Relaxed structures: bilayer KC3H3O3

The layers stand free in vacuum.

One layer alone (6 C, 6 H, 2 K and 6 O atoms), relaxed in r2SCAN+rVV10:
20
Lattice="3.9048 -0.008 0 -0.0119 5.8198 0 0 0 37.8" pbc="T T F"
H 0.694 1.126 18.859
H 3.074 1.581 19.675
C 0.243 1.441 19.798
H 0.641 2.411 20.109
O 1.192 5.27 20.701
C 0.486 0.417 20.862
C 3.706 0.651 22.237
O 3.415 1.841 22.506
K 1.558 3.661 22.997
O 3.521 5.467 22.963
K 3.186 0.747 25.43
O 1.231 2.563 25.47
O 1.308 4.759 25.922
C 1.042 3.565 26.195
C 0.368 3.313 27.574
O 3.565 2.331 27.736
H 0.192 5.303 28.329
C 0.602 4.338 28.639
H 1.674 4.501 28.761
H 0.157 4.017 29.578
